Relaxed structures from a DFT study of the Σ99 (771)[1-10] symmetric tilt grain boundary in rock-salt TiN

They can include metastable forms and reference structures, such as a clean host or a free molecule. Learned potentials proposed many of the starting structures, and made any amorphous part.

One form of the boundary (56 N and 56 Ti atoms), relaxed in r2SCAN:
112
Lattice="2.9926 0 0 -1.4963 14.888 0 0 0 24.5395" pbc="T T T"
Ti 1.496 6.371 0.19
N 1.496 4.274 0.497
Ti 1.496 2.179 0.679
N 1.496 0.098 0.808
Ti 0 12.903 0.918
N 0 10.779 1.064
Ti 0 8.642 1.31
N 0 6.526 1.63
Ti 0 4.417 2.007
N 0 2.354 2.24
Ti 0 0.264 2.336
N 1.496 13.043 2.417
Ti 1.496 10.953 2.542
N 1.496 8.795 2.718
Ti 1.496 6.652 3.136
N 1.496 4.611 3.56
N 1.496 0.404 3.864
Ti 1.496 2.521 3.852
Ti 0 13.181 3.92
N 0 11.059 3.976
Ti 0 8.873 4.148
N 0 6.872 4.435
Ti 0 4.972 5.056
Ti 0 0.468 5.377
N 0 2.655 5.395
Ti 1.496 11.186 5.415
N 1.496 13.265 5.419
N 1.496 9.088 5.489
Ti 0 9.157 6.816
N 1.496 0.477 6.937
Ti 1.496 2.488 6.924
N 0 11.153 6.902
Ti 0 13.25 6.932
N 0 5.395 6.983
Ti 1.496 6.665 7.74
N 1.496 8.876 8.182
Ti 1.496 11.052 8.369
N 1.496 13.161 8.43
Ti 0 0.413 8.495
N 0 2.521 8.534
Ti 0 4.565 8.903
N 0 6.686 9.253
Ti 0 8.765 9.563
N 0 10.901 9.817
Ti 0 13.025 9.927
N 1.496 0.227 10.018
Ti 1.496 2.317 10.11
N 1.496 4.402 10.366
Ti 1.496 6.481 10.671
N 1.496 8.636 11.016
Ti 1.496 10.79 11.275
N 1.496 12.867 11.44
Ti 0 0.066 11.553
N 0 2.156 11.657
Ti 0 4.237 11.857
N 0 6.375 12.127
Ti 0 8.517 12.459
N 0 10.614 12.767
Ti 0 12.709 12.949
N 0 14.79 13.078
Ti 1.496 1.985 13.188
N 1.496 4.109 13.334
Ti 1.496 6.246 13.58
N 1.496 8.362 13.9
Ti 1.496 10.471 14.276
N 1.496 12.534 14.51
Ti 1.496 14.624 14.606
N 0 1.845 14.687
Ti 0 3.935 14.812
N 0 6.093 14.988
Ti 0 8.236 15.405
N 0 10.277 15.83
Ti 0 12.367 16.122
N 0 14.484 16.134
Ti 1.496 1.707 16.189
N 1.496 3.829 16.246
Ti 1.496 6.015 16.417
N 1.496 8.016 16.705
Ti 1.496 9.916 17.325
Ti 1.496 14.42 17.646
N 0 1.623 17.689
Ti 0 3.702 17.684
N 1.496 12.233 17.665
N 0 5.8 17.758
Ti 1.496 5.731 19.086
Ti 1.496 1.638 19.201
N 1.496 3.735 19.171
Ti 0 12.4 19.194
N 0 14.411 19.207
N 1.496 9.493 19.253
Ti 0 8.223 20.01
N 0 6.012 20.452
Ti 0 3.836 20.639
N 0 1.727 20.699
N 1.496 12.368 20.804
Ti 1.496 14.475 20.765
Ti 1.496 10.323 21.173
N 1.496 8.202 21.522
Ti 1.496 6.123 21.833
N 1.496 3.987 22.087
Ti 1.496 1.863 22.197
N 0 14.661 22.287
Ti 0 12.571 22.38
N 0 10.486 22.636
Ti 0 8.407 22.94
N 0 6.252 23.286
Ti 0 4.098 23.545
N 0 2.021 23.71
Ti 1.496 14.822 23.822
N 1.496 12.732 23.927
Ti 1.496 10.651 24.127
N 1.496 8.513 24.397

The cleaved cell (124 N and 124 Ti atoms), relaxed in r2SCAN:
248
Lattice="5.9852 0 0 -1.4963 14.888 0 0 0 40.0699" pbc="T T F"
N -0.031 3.106 6.192
Ti 0.05 5.037 6.522
N 0.018 7.112 6.53
Ti -0.002 9.146 6.911
N -0.003 11.256 6.913
N 1.48 0.501 7.32
Ti -0.004 13.321 7.297
Ti 1.348 2.494 7.436
Ti 4.586 2.861 7.546
N 1.47 4.868 7.747
N 4.524 4.852 7.746
Ti 4.575 6.935 8.052
Ti 1.425 6.96 8.05
N 1.474 9.039 8.136
N 4.512 9.032 8.132
Ti 1.411 11.11 8.411
Ti 4.574 11.112 8.414
N 1.469 13.219 8.518
N 4.51 13.207 8.524
Ti 0.034 0.383 8.804
Ti 2.954 0.429 8.764
N 2.977 2.561 8.902
N -0.004 2.537 8.954
Ti 2.971 4.678 9.127
Ti 0.01 4.655 9.321
N 2.997 6.763 9.437
N 0.002 6.771 9.465
Ti 2.992 8.871 9.512
Ti -0.003 8.861 9.74
N 0.001 10.977 9.834
N 2.992 10.977 9.809
Ti 2.989 13.103 9.917
Ti 0 13.085 10.122
N 1.499 0.317 10.242
N 4.479 0.3 10.238
Ti 1.513 2.424 10.413
Ti 4.477 2.39 10.45
N 1.521 4.502 10.73
N 4.471 4.498 10.725
Ti 1.51 6.601 10.921
Ti 4.479 6.604 10.93
N 1.518 8.712 11.129
N 4.466 8.713 11.13
Ti 1.506 10.823 11.302
Ti 4.478 10.818 11.3
N 1.515 12.943 11.503
N 4.468 12.941 11.503
Ti -0.014 0.182 11.744
Ti 2.997 0.173 11.726
N -0.005 2.263 11.977
N 2.994 2.26 11.973
Ti -0.002 4.338 12.245
Ti 3 4.346 12.209
N 0.002 6.444 12.43
N 2.992 6.445 12.429
Ti 0.001 8.546 12.642
Ti 2.995 8.549 12.593
N -0.001 10.674 12.769
N 2.993 10.672 12.77
Ti -0.003 12.797 12.993
Ti 2.992 12.793 12.951
N 1.496 0.021 13.216
N 4.488 0.021 13.215
Ti 1.494 2.122 13.486
Ti 4.487 2.129 13.533
N 1.501 4.198 13.742
N 4.489 4.2 13.742
Ti 1.498 6.281 13.944
Ti 4.494 6.276 13.952
N 1.501 8.396 14.09
N 4.485 8.392 14.091
Ti 1.495 10.511 14.249
Ti 4.488 10.515 14.248
N 1.502 12.648 14.425
N 4.482 12.652 14.426
Ti 1.506 14.777 14.701
Ti 4.483 14.774 14.708
N -0.009 1.973 15.003
N 3 1.974 15.005
Ti 2.994 4.053 15.241
Ti 0.003 4.047 15.255
N 0.001 6.13 15.453
N 2.994 6.128 15.453
Ti 0 8.224 15.57
Ti 2.992 8.227 15.562
N 0 10.369 15.689
N 2.993 10.372 15.694
Ti 0.001 12.504 15.888
Ti 2.993 12.518 15.885
N -0.001 14.621 16.173
N 2.992 14.625 16.171
Ti 1.5 1.87 16.452
Ti 4.489 1.827 16.614
N 1.5 3.894 16.827
N 4.49 3.89 16.828
Ti 1.501 5.954 16.965
Ti 4.482 5.959 16.976
N 1.494 8.09 17.059
N 4.492 8.091 17.06
Ti 1.48 10.204 17.138
Ti 4.506 10.207 17.139
N 1.496 12.367 17.293
N 4.49 12.363 17.291
Ti 1.459 14.517 17.606
Ti 4.523 14.508 17.605
N 0.012 1.634 18.098
N 2.989 1.629 18.1
Ti 3.004 3.699 18.442
Ti -0.024 3.723 18.485
N -0.004 5.834 18.505
N 2.995 5.85 18.512
Ti 0 7.942 18.549
Ti 2.993 8 18.543
N 0 10.099 18.591
N 2.993 10.102 18.578
Ti 2.992 12.116 18.684
Ti -0.001 12.385 18.712
N 0.001 14.338 19.043
Ti 1.495 1.387 19.359
N 1.494 3.607 20.012
Ti 1.496 5.805 20.021
Ti 4.489 5.805 20.049
N 1.497 7.917 20.035
N 4.49 7.917 20.035
Ti 1.496 10.021 20.034
Ti 4.489 10.021 20.036
N 1.496 12.086 20.035
N 4.489 12.086 20.035
N 4.486 3.607 20.058
Ti 4.487 1.387 20.71
N 2.993 14.338 21.026
Ti -0.001 12.116 21.386
Ti 2.991 12.385 21.358
Ti 2.993 7.942 21.521
Ti 0 8 21.527
N 0 10.102 21.492
N 2.993 10.099 21.479
Ti 0.012 3.699 21.628
Ti 2.968 3.723 21.585
N 2.989 5.834 21.565
N 0.003 5.85 21.558
N -0.004 1.629 21.97
N 3.005 1.634 21.972
Ti 1.531 14.508 22.465
Ti 4.451 14.517 22.464
N 1.498 12.363 22.778
N 4.488 12.367 22.776
Ti 1.514 10.207 22.93
Ti 4.472 10.204 22.932
N 1.5 8.091 23.01
N 4.487 8.09 23.011
Ti 1.49 5.959 23.094
Ti 4.494 5.954 23.105
N 1.497 3.89 23.242
N 4.492 3.894 23.243
Ti 1.496 1.827 23.456
Ti 4.492 1.87 23.618
N 0 14.625 23.899
N 2.992 14.621 23.897
Ti 0.001 12.518 24.185
Ti 2.994 12.504 24.182
N 0 10.372 24.376
N 2.993 10.369 24.381
Ti 0 8.227 24.508
Ti 2.993 8.224 24.5
N 0.002 6.128 24.617
N 2.993 6.13 24.617
Ti 2.996 4.047 24.815
Ti 0.002 4.053 24.829
N 0.007 1.974 25.065
N 2.983 1.973 25.067
Ti 1.49 14.774 25.362
Ti 4.498 14.777 25.368
N 4.495 12.648 25.644
N 1.489 12.652 25.644
Ti 1.495 10.515 25.822
Ti 4.488 10.511 25.821
N 1.493 8.392 25.979
N 4.494 8.396 25.98
Ti 1.501 6.276 26.118
Ti 4.49 6.281 26.126
N 1.496 4.2 26.328
N 4.493 4.198 26.328
Ti 1.495 2.129 26.537
Ti 4.487 2.122 26.583
N 1.495 0.021 26.855
N 4.489 0.021 26.854
Ti -0.001 12.793 27.119
Ti 2.99 12.797 27.076
N 0 10.672 27.3
N 2.991 10.674 27.301
Ti 2.994 8.546 27.428
Ti 0.003 8.549 27.477
N 0 6.445 27.641
N 2.995 6.444 27.639
Ti 2.991 4.338 27.825
Ti 0.007 4.346 27.861
N 0.001 2.26 28.097
N 2.988 2.263 28.093
Ti 0.005 0.173 28.344
Ti 2.978 0.182 28.326
N 1.475 12.941 28.566
N 4.507 12.943 28.567
Ti 1.485 10.818 28.77
Ti 4.499 10.823 28.767
N 1.473 8.713 28.94
N 4.511 8.712 28.941
Ti 1.486 6.604 29.14
Ti 4.503 6.601 29.149
N 1.479 4.498 29.345
N 4.514 4.502 29.34
Ti 1.484 2.39 29.62
Ti 4.505 2.424 29.657
N 1.486 0.3 29.832
N 4.492 0.317 29.828
Ti 2.992 13.085 29.948
N 2.993 10.977 30.236
Ti -0.004 13.103 30.153
Ti 2.99 8.861 30.329
N -0.001 10.977 30.261
N 0.005 6.763 30.633
N 2.995 6.771 30.605
Ti 0 8.871 30.558
Ti 3.003 4.655 30.749
Ti -0.021 4.678 30.943
N 2.988 2.537 31.116
N -0.016 2.561 31.168
Ti -0.038 0.429 31.306
Ti 3.027 0.383 31.266
N 1.517 13.207 31.546
N 4.461 13.219 31.552
Ti 1.581 11.112 31.655
Ti 4.404 11.11 31.658
N 1.52 9.032 31.938
N 4.467 9.039 31.934
Ti 1.582 6.935 32.018
Ti 4.418 6.96 32.02
N 1.531 4.852 32.324
N 4.462 4.868 32.323
Ti 1.594 2.861 32.524
Ti 4.34 2.494 32.634
N 4.472 0.501 32.75
Ti 2.988 13.321 32.773
Ti 2.991 9.146 33.159
N 2.99 11.256 33.157
Ti 3.043 5.037 33.548
N 3.01 7.112 33.54
N 2.961 3.106 33.878
